Relaxed point defects in ZrNbC2 (R-3m)

Each is one defect in a periodic cell, named by the atoms that it adds and removes. Nearby atoms may have rearranged, and its site needn't be the most stable one. Unless it was free, the lattice is the bulk crystal's, which may come from another functional.

One interstitial C atom (C33Nb16Zr16), relaxed in r2SCAN with the lattice free:
65
Lattice="-6.5553 -3.7235 -5.2937 0 -7.5028 5.333 -6.5553 3.7235 5.2937" pbc="T T T"
C -6.553 -5.491 -3.744
Nb -6.553 -7.496 -2.552
C -6.553 -5.18 -2.327
C -6.553 -3.897 -1.556
Zr -6.553 -5.686 -0.013
Zr -11.457 -2.796 0.007
Zr -8.203 -2.823 0.013
Zr -4.904 -2.823 0.013
Zr -1.65 -2.796 0.007
C -9.859 -7.487 1.404
C -6.553 -7.507 1.413
C -3.248 -7.487 1.404
C -11.491 -4.673 1.419
C -8.169 -4.703 1.383
C -4.938 -4.703 1.383
C -1.616 -4.673 1.419
C -9.754 -1.863 1.351
C -6.553 -1.896 1.354
C -3.352 -1.863 1.351
C -11.412 0.932 1.374
C -8.16 0.947 1.375
C -4.947 0.947 1.375
C -1.695 0.932 1.374
Nb -6.553 -3.774 2.644
Nb -11.131 -0.846 2.599
Nb -1.976 -0.846 2.599
Nb -6.553 -9.325 2.675
Nb -8.179 -6.543 2.665
Nb -4.928 -6.543 2.665
Nb -9.845 -3.766 2.696
Nb -3.262 -3.766 2.696
Nb -8.112 -0.95 2.656
Nb -4.995 -0.95 2.656
C -8.175 -8.449 3.926
C -4.932 -8.449 3.926
C -9.809 -5.614 3.932
C -6.553 -5.629 3.924
C -3.298 -5.614 3.932
C -8.158 -2.821 3.924
C -4.949 -2.821 3.924
C -9.749 0.02 3.935
C -3.358 0.02 3.935
C -11.308 -2.872 3.96
C -1.799 -2.872 3.96
C -6.553 0.006 3.952
Zr -9.785 -7.478 5.283
Zr -6.553 -7.505 5.314
Zr -3.322 -7.478 5.283
Zr -11.441 -4.707 5.335
Zr -8.166 -4.689 5.312
Zr -4.941 -4.689 5.312
Zr -1.666 -4.707 5.335
Zr -9.805 -1.904 5.33
Zr -6.553 -1.877 5.335
Zr -3.302 -1.904 5.33
C -6.553 -3.757 6.71
Nb -9.784 -5.593 7.96
Nb -6.553 -5.616 7.974
Nb -3.322 -5.593 7.96
Nb -8.192 -2.831 7.964
Nb -4.915 -2.831 7.964
C -6.553 -1.896 9.238
C -8.185 -4.691 9.258
C -4.922 -4.691 9.258
Zr -6.553 -3.746 10.601
